Relaxed structures from a DFT study of the midpoint of the slip by 1/6[11-2] on (111) in a random fcc Ir0.833Ru0.167 alloy

They can include metastable forms and reference structures, such as a clean host or a free molecule. Learned potentials proposed many of the starting structures, and made any amorphous part.

The alloy (Ir60Ru12), relaxed in r2SCAN with the slip held at 50% of its length:
72
Lattice="8.1333 -4.6958 0 0 9.3916 0 0.6778 0.3913 13.3465" pbc="T T T"
Ir 5.404 -1.579 1.113
Ir 8.131 -1.563 1.125
Ir 1.362 0.782 1.115
Ir 4.078 0.799 1.131
Ir 6.767 0.8 1.126
Ir 2.742 3.147 1.129
Ru 5.409 3.139 1.136
Ir 8.131 3.128 1.114
Ir 1.366 5.484 1.108
Ru 4.068 5.467 1.108
Ir 6.763 5.464 1.122
Ir 2.716 7.803 1.097
Ir 8.124 -3.128 3.341
Ir 4.075 -0.777 3.349
Ir 6.776 -0.779 3.344
Ir 2.728 1.573 3.33
Ru 5.414 1.582 3.327
Ir 8.123 1.564 3.328
Ir 1.369 3.911 3.338
Ru 4.078 3.906 3.321
Ir 6.749 3.903 3.333
Ir 2.729 6.251 3.332
Ir 5.411 6.258 3.336
Ir 1.352 8.61 3.334
Ir 8.129 -0.006 5.548
Ir 1.345 2.346 5.545
Ir 6.768 2.349 5.545
Ir 2.723 4.706 5.541
Ir 5.414 4.706 5.546
Ir 8.124 4.704 5.548
Ru 4.078 7.047 5.541
Ru 6.767 -2.349 5.554
Ir 2.723 -0.005 5.555
Ir 5.418 -0.011 5.552
Ir 4.076 2.348 5.551
Ir 1.365 7.048 5.552
Ir 5.413 -1.568 7.751
Ir 8.124 -1.569 7.751
Ir 1.378 0.792 7.769
Ru 4.07 0.801 7.783
Ir 6.754 0.789 7.758
Ir 2.741 3.121 7.791
Ru 5.405 3.123 7.782
Ir 8.122 3.134 7.766
Ir 1.352 5.478 7.76
Ir 4.072 5.466 7.757
Ir 6.774 5.472 7.756
Ir 2.727 7.833 7.755
Ru 2.717 1.56 9.934
Ir 5.408 1.575 9.939
Ru 4.061 3.899 9.948
Ir 8.144 -3.126 9.957
Ir 4.057 -0.77 9.959
Ir 6.776 -0.789 9.964
Ir 8.141 1.566 9.956
Ir 1.371 3.913 9.952
Ir 6.77 3.906 9.958
Ir 2.719 6.257 9.965
Ir 5.411 6.25 9.958
Ir 1.359 8.619 9.967
Ru 4.746 -1.959 12.285
Ir 7.44 -1.96 12.279
Ir 0.68 0.383 12.274
Ir 3.387 0.38 12.262
Ir 6.093 0.387 12.28
Ir 2.038 2.743 12.258
Ir 4.743 2.735 12.267
Ir 7.458 2.741 12.28
Ir 0.684 5.086 12.266
Ir 3.397 5.102 12.28
Ir 6.09 5.091 12.282
Ru 2.05 7.438 12.278

The alloy (Ir60Ru12), relaxed in r2SCAN with the slip held at 50% of its length:
72
Lattice="8.1333 -4.6958 0 0 9.3916 0 -0.6778 0.3913 13.3463" pbc="T T T"
Ir 4.751 -1.189 1.275
Ir 7.457 -1.178 1.273
Ir 0.678 1.178 1.285
Ir 3.394 1.18 1.274
Ir 6.099 1.18 1.276
Ir 2.041 3.523 1.294
Ru 4.727 3.536 1.269
Ir 7.441 3.527 1.276
Ir 0.692 5.869 1.272
Ru 3.394 5.864 1.285
Ir 6.088 5.867 1.266
Ir 2.04 8.206 1.279
Ir 4.752 -2.742 3.459
Ru 7.479 -2.744 3.485
Ir 0.666 -0.363 3.48
Ir 3.382 -0.374 3.468
Ir 6.105 -0.404 3.474
Ru 2.011 1.957 3.469
Ir 4.73 1.968 3.462
Ir 7.459 1.958 3.466
Ir 0.678 4.276 3.481
Ir 3.396 4.298 3.45
Ir 6.104 4.311 3.465
Ir 2.044 6.645 3.46
Ru 7.461 -4.284 5.674
Ir 6.124 -1.969 5.687
Ir 2.018 0.408 5.67
Ir 4.747 0.387 5.682
Ir 7.463 0.383 5.677
Ru 0.669 2.721 5.668
Ir 3.378 2.737 5.69
Ir 6.099 2.756 5.689
Ir 2.032 5.082 5.692
Ir 4.749 5.083 5.695
Ir 0.67 7.446 5.69
Ir 3.391 7.426 5.69
Ir 4.737 -1.182 7.9
Ir 7.458 -1.184 7.904
Ir 0.676 1.18 7.888
Ir 3.385 1.188 7.902
Ir 6.093 1.188 7.894
Ir 2.044 3.519 7.901
Ru 4.74 3.536 7.902
Ir 7.448 3.53 7.89
Ir 0.688 5.867 7.898
Ru 3.394 5.857 7.891
Ir 6.095 5.861 7.897
Ir 2.038 8.207 7.905
Ir 4.756 -2.745 10.129
Ru 7.456 -2.731 10.136
Ir 0.675 -0.373 10.112
Ir 3.386 -0.381 10.106
Ir 6.102 -0.414 10.124
Ru 2.016 1.96 10.115
Ir 4.731 1.964 10.103
Ir 7.456 1.952 10.11
Ir 0.682 4.28 10.108
Ir 3.399 4.307 10.107
Ir 6.092 4.315 10.113
Ir 2.044 6.643 10.107
Ir 7.443 -4.292 12.291
Ru 6.106 -1.97 12.305
Ir 2.033 0.4 12.296
Ir 4.744 0.386 12.309
Ir 7.451 0.388 12.303
Ir 0.669 2.737 12.293
Ir 3.385 2.743 12.307
Ir 6.087 2.751 12.304
Ir 2.051 5.086 12.318
Ru 4.757 5.088 12.304
Ir 0.675 7.437 12.312
Ir 3.398 7.426 12.31

The alloy (Ir60Ru12), relaxed in r2SCAN with the slip held at 50% of its length:
72
Lattice="8.1333 -4.6958 0 0 9.3916 0 0 -0.7826 13.3468" pbc="T T T"
Ir 6.763 -3.917 1.142
Ru 4.08 5.476 1.136
Ir 2.716 -1.57 1.161
Ir 5.424 -1.579 1.152
Ir 8.125 -1.575 1.159
Ir 1.358 0.785 1.172
Ir 4.066 0.79 1.163
Ir 6.772 0.787 1.156
Ir 2.723 3.134 1.166
Ru 5.419 3.149 1.151
Ir 8.126 3.134 1.17
Ir 1.363 5.472 1.154
Ir 4.064 -1.559 3.475
Ir 6.778 -1.571 3.476
Ru 0.015 0.774 3.499
Ru 2.694 0.779 3.488
Ir 5.415 0.791 3.474
Ir 1.359 3.113 3.479
Ir 4.066 3.126 3.472
Ir 6.787 3.141 3.479
Ir 0.003 5.483 3.465
Ir 2.713 5.479 3.469
Ir 5.429 5.471 3.458
Ir 1.348 7.845 3.492
Ru 1.348 1.544 5.637
Ru 0.005 8.638 5.648
Ir 6.804 -3.146 5.664
Ir 2.696 -0.759 5.65
Ir 5.424 -0.79 5.669
Ir 4.054 1.564 5.673
Ir 6.776 1.582 5.68
Ir 0.008 3.902 5.663
Ir 2.71 3.906 5.679
Ir 5.424 3.906 5.683
Ir 1.348 6.273 5.676
Ir 4.069 6.251 5.678
Ir 5.415 -2.355 7.886
Ir 1.352 0.006 7.879
Ir 4.063 0.016 7.889
Ir 6.771 0.013 7.878
Ir 0 2.339 7.886
Ir 2.723 2.348 7.887
Ru 5.42 2.365 7.89
Ir 8.125 2.352 7.88
Ir 1.368 4.693 7.882
Ru 4.071 4.682 7.88
Ir 6.772 4.687 7.882
Ir 2.716 7.031 7.888
Ir 4.062 -1.552 10.092
Ir 6.778 -1.582 10.108
Ru 0.005 0.784 10.104
Ru 2.697 0.783 10.094
Ir 5.408 0.792 10.093
Ir 1.354 3.105 10.092
Ir 4.074 3.128 10.094
Ir 6.775 3.14 10.093
Ir 0.001 5.474 10.096
Ir 2.72 5.471 10.093
Ir 5.433 5.478 10.103
Ir 1.354 7.844 10.101
Ru 6.783 -3.147 12.312
Ir 2.713 -0.772 12.298
Ir 5.426 -0.796 12.309
Ir 8.128 -0.792 12.305
Ir 1.348 1.559 12.293
Ir 4.074 1.579 12.319
Ir 6.763 1.585 12.323
Ir 2.727 3.92 12.321
Ru 5.419 3.912 12.34
Ir 8.115 3.933 12.303
Ir 4.085 6.237 12.325
Ir 1.35 6.267 12.315

The alloy (Ir60Ru12), relaxed in r2SCAN with the slip held at 50% of its length:
72
Lattice="8.1333 -4.6958 0 0 9.3916 0 0.6778 0.3913 13.3463" pbc="T T T"
Ir 5.42 -1.58 1.157
Ir 8.125 -1.576 1.166
Ir 1.357 0.795 1.186
Ir 4.063 0.795 1.17
Ir 6.769 0.789 1.159
Ir 2.731 3.133 1.179
Ir 8.118 3.133 1.166
Ru 5.418 3.151 1.168
Ir 1.368 5.477 1.159
Ru 4.083 5.463 1.158
Ir 6.764 5.474 1.161
Ir 2.718 7.814 1.163
Ir 4.06 3.907 3.346
Ir 5.431 6.259 3.345
Ru 8.139 -3.13 3.366
Ir 4.062 -0.77 3.361
Ir 6.789 -0.793 3.36
Ru 2.694 1.559 3.36
Ir 5.411 1.572 3.352
Ir 8.135 1.567 3.356
Ir 1.357 3.901 3.366
Ir 6.788 3.918 3.357
Ir 2.72 6.258 3.357
Ir 1.352 8.625 3.362
Ir 4.749 -1.964 5.68
Ir 7.466 -1.965 5.676
Ru 0.693 0.403 5.668
Ir 3.375 0.399 5.667
Ir 6.098 0.389 5.669
Ru 2.032 2.734 5.672
Ir 4.736 2.734 5.682
Ir 7.451 2.754 5.685
Ir 0.683 5.076 5.669
Ir 3.386 5.082 5.68
Ir 6.108 5.089 5.685
Ir 2.025 7.444 5.677
Ir 7.451 -3.533 7.864
Ir 3.394 -1.183 7.876
Ir 6.096 -1.181 7.873
Ir 2.026 1.183 7.855
Ir 4.742 1.19 7.878
Ir 7.452 1.185 7.866
Ir 0.682 3.51 7.873
Ir 3.397 3.517 7.859
Ru 6.093 3.536 7.866
Ir 2.047 5.868 7.871
Ru 4.747 5.855 7.859
Ir 0.669 8.228 7.858
Ir 6.111 -2.744 10.091
Ir 2.031 -0.374 10.086
Ir 4.738 -0.379 10.077
Ir 7.457 -0.41 10.094
Ru 0.683 1.959 10.094
Ru 3.378 1.958 10.085
Ir 6.086 1.967 10.076
Ir 2.033 4.28 10.078
Ir 4.752 4.305 10.081
Ir 7.452 4.314 10.081
Ir 0.677 6.649 10.079
Ir 3.398 6.645 10.077
Ir 4.763 -1.974 12.305
Ru 7.46 -1.97 12.295
Ir 0.659 0.408 12.286
Ir 3.391 0.4 12.283
Ir 6.106 0.379 12.298
Ir 2.024 2.732 12.281
Ir 4.748 2.75 12.301
Ir 7.443 2.757 12.304
Ir 0.674 5.077 12.292
Ir 3.403 5.091 12.302
Ru 6.095 5.091 12.302
Ir 2.031 7.439 12.303

The alloy (Ir60Ru12), relaxed in r2SCAN with the slip held at 50% of its length:
72
Lattice="8.1333 -4.6958 0 0 9.3916 0 -0.6778 0.3913 13.3464" pbc="T T T"
Ir 5.421 -1.58 1.146
Ir 4.069 0.793 1.148
Ir 6.77 0.793 1.149
Ru 5.414 3.147 1.142
Ir 1.367 5.48 1.146
Ru 4.081 5.463 1.139
Ir 6.76 5.473 1.133
Ir 2.721 7.814 1.15
Ir 1.356 0.789 1.164
Ir -0.006 3.124 1.152
Ir 2.729 3.134 1.162
Ir -0.012 7.829 1.155
Ir 4.073 3.908 3.347
Ir 5.434 -3.136 3.352
Ir 1.344 -0.755 3.378
Ir 4.059 -0.77 3.358
Ir 6.787 -0.8 3.364
Ru 0.021 1.565 3.404
Ru 2.68 1.575 3.382
Ir 5.409 1.571 3.357
Ir 1.36 3.884 3.375
Ir 6.785 3.922 3.364
Ir 0.004 6.258 3.359
Ir 2.717 6.256 3.358
Ru 0.013 0.01 5.542
Ir 2.7 0.016 5.542
Ru 1.357 2.331 5.538
Ir 6.789 -2.354 5.559
Ir 5.415 -0.001 5.565
Ir 4.053 2.345 5.558
Ir 6.774 2.361 5.557
Ir 0.006 4.695 5.552
Ir 2.718 4.689 5.571
Ir 5.427 4.692 5.559
Ir 1.351 7.048 5.56
Ir 4.065 7.041 5.568
Ir 4.747 -1.183 7.875
Ir 7.46 -1.185 7.881
Ir 0.677 1.178 7.869
Ir 3.388 1.183 7.873
Ir 6.101 1.184 7.868
Ir 2.038 3.522 7.879
Ru 4.731 3.539 7.886
Ir 7.444 3.526 7.865
Ir 0.689 5.866 7.877
Ru 3.389 5.861 7.878
Ir 6.099 5.866 7.881
Ir 2.033 8.21 7.876
Ir 4.754 -2.744 10.074
Ru 7.463 -2.739 10.074
Ir 0.673 -0.372 10.072
Ir 3.382 -0.375 10.064
Ir 6.101 -0.409 10.081
Ru 2.022 1.954 10.057
Ir 4.728 1.97 10.057
Ir 7.457 1.955 10.068
Ir 0.676 4.28 10.069
Ir 3.4 4.303 10.056
Ir 6.092 4.312 10.065
Ir 2.048 6.644 10.055
Ir 7.438 -4.286 12.274
Ru 6.103 -1.969 12.283
Ir 2.034 0.4 12.268
Ir 4.751 0.377 12.282
Ir 7.453 0.381 12.275
Ir 0.667 2.732 12.272
Ir 3.392 2.748 12.288
Ir 6.089 2.754 12.288
Ir 2.047 5.093 12.29
Ru 4.744 5.092 12.292
Ir 0.674 7.439 12.288
Ir 3.407 7.418 12.288

The alloy (Ir60Ru12), relaxed in r2SCAN with the slip held at 50% of its length:
72
Lattice="8.1333 -4.6958 0 0 9.3916 0 0 -0.7826 13.346" pbc="T T T"
Ir 6.76 -3.921 1.123
Ir 2.719 -1.578 1.136
Ir 5.422 -1.578 1.13
Ir 8.126 -1.573 1.135
Ir 1.354 0.79 1.149
Ir 4.066 0.795 1.138
Ir 6.771 0.793 1.134
Ir 2.729 3.136 1.148
Ru 5.417 3.147 1.132
Ir 8.121 3.133 1.141
Ir 1.368 5.48 1.13
Ru 4.08 5.462 1.125
Ir 5.431 -3.132 3.335
Ir 4.06 -0.769 3.346
Ir 5.409 1.571 3.347
Ir 4.069 3.906 3.337
Ir 6.785 3.921 3.349
Ir 0.003 6.258 3.346
Ir 2.718 6.257 3.348
Ir 1.348 -0.757 3.359
Ir 6.783 -0.797 3.351
Ru 0.021 1.566 3.369
Ru 2.688 1.568 3.353
Ir 1.358 3.888 3.355
Ir 2.695 0.022 5.549
Ru 1.35 2.325 5.548
Ir 4.069 -2.361 5.575
Ir 6.804 -2.362 5.556
Ru 0.008 0.019 5.562
Ir 5.421 -0.003 5.56
Ir 4.059 2.347 5.572
Ir 6.774 2.37 5.574
Ir 0.006 4.688 5.557
Ir 2.712 4.692 5.573
Ir 5.425 4.686 5.582
Ir 1.344 7.058 5.567
Ru 4.069 5.477 7.743
Ir 6.775 -3.916 7.751
Ir 2.715 -1.572 7.763
Ir 5.415 -1.577 7.759
Ir 1.354 0.786 7.752
Ir 4.066 0.794 7.763
Ir 6.771 0.786 7.754
Ir 0.002 3.12 7.756
Ir 2.715 3.131 7.755
Ru 5.422 3.149 7.76
Ir 8.127 3.136 7.759
Ir 1.365 5.47 7.753
Ru 8.13 -3.922 10.086
Ir 4.063 -1.558 10.071
Ir 6.777 -1.572 10.083
Ru 2.705 0.777 10.077
Ir 5.413 0.794 10.072
Ir 1.356 3.112 10.067
Ir 4.071 3.128 10.077
Ir 6.776 3.14 10.076
Ir 0.004 5.483 10.064
Ir 2.713 5.476 10.065
Ir 5.433 5.47 10.076
Ir 1.356 7.844 10.082
Ir 1.346 1.557 12.248
Ru 6.783 -3.143 12.252
Ir 2.714 -0.771 12.25
Ir 5.43 -0.799 12.266
Ir 8.129 -0.798 12.262
Ir 4.069 1.576 12.272
Ir 6.765 1.582 12.278
Ir 2.726 3.917 12.275
Ru 5.418 3.921 12.274
Ir 8.113 3.936 12.255
Ir 4.086 6.241 12.275
Ir 1.353 6.263 12.275

The alloy (Ir60Ru12), relaxed in r2SCAN with the slip held at 50% of its length:
72
Lattice="8.1333 -4.6958 0 0 9.3916 0 0.6778 0.3913 13.3464" pbc="T T T"
Ir 5.423 -1.581 1.114
Ir 8.125 -1.577 1.117
Ir 1.355 0.79 1.139
Ir 4.07 0.797 1.125
Ir 6.773 0.792 1.123
Ir 2.732 3.136 1.129
Ru 5.412 3.15 1.101
Ir 8.122 3.134 1.129
Ir 1.371 5.478 1.116
Ru 4.081 5.46 1.099
Ir 6.754 5.47 1.098
Ir 2.72 7.817 1.122
Ir 4.058 -0.77 3.331
Ir 6.784 -0.797 3.335
Ru 2.689 1.569 3.34
Ir 5.409 1.571 3.332
Ir 8.135 1.564 3.329
Ir 1.358 3.887 3.343
Ir 4.069 3.908 3.323
Ir 6.784 3.922 3.335
Ir 2.716 6.257 3.33
Ir 5.431 6.258 3.324
Ir 1.347 8.634 3.346
Ru 8.158 -3.13 3.363
Ir 6.803 -2.362 5.546
Ir 2.697 0.018 5.536
Ir 5.425 -0.005 5.548
Ir 8.14 -0.007 5.543
Ru 1.348 2.33 5.527
Ru 8.135 4.714 5.536
Ir 4.056 2.347 5.554
Ir 6.775 2.366 5.556
Ir 2.711 4.691 5.556
Ir 5.424 4.69 5.554
Ir 4.07 7.034 5.556
Ir 1.349 7.056 5.555
Ir 5.414 -1.574 7.763
Ir 8.135 -1.578 7.768
Ir 1.353 0.795 7.765
Ir 4.06 0.798 7.768
Ir 6.77 0.791 7.757
Ir 2.724 3.128 7.77
Ru 5.421 3.147 7.771
Ir 8.122 3.137 7.756
Ir 1.365 5.474 7.759
Ru 4.075 5.466 7.765
Ir 6.776 5.471 7.772
Ir 2.713 7.816 7.763
Ru 2.699 1.562 9.95
Ir 5.408 1.573 9.949
Ir 4.068 3.912 9.948
Ir 2.72 6.252 9.947
Ru 8.131 -3.136 9.956
Ir 4.064 -0.775 9.953
Ir 6.782 -0.791 9.968
Ir 8.135 1.565 9.96
Ir 1.355 3.898 9.954
Ir 6.779 3.916 9.954
Ir 5.432 6.264 9.965
Ir 1.357 8.625 9.96
Ir 4.758 -1.969 12.282
Ru 7.458 -1.96 12.276
Ir 0.667 0.399 12.263
Ir 3.388 0.398 12.259
Ir 6.103 0.379 12.27
Ir 2.022 2.732 12.266
Ir 4.748 2.746 12.281
Ir 7.447 2.755 12.283
Ir 0.672 5.075 12.268
Ir 3.395 5.091 12.277
Ru 6.113 5.097 12.291
Ir 2.028 7.437 12.274
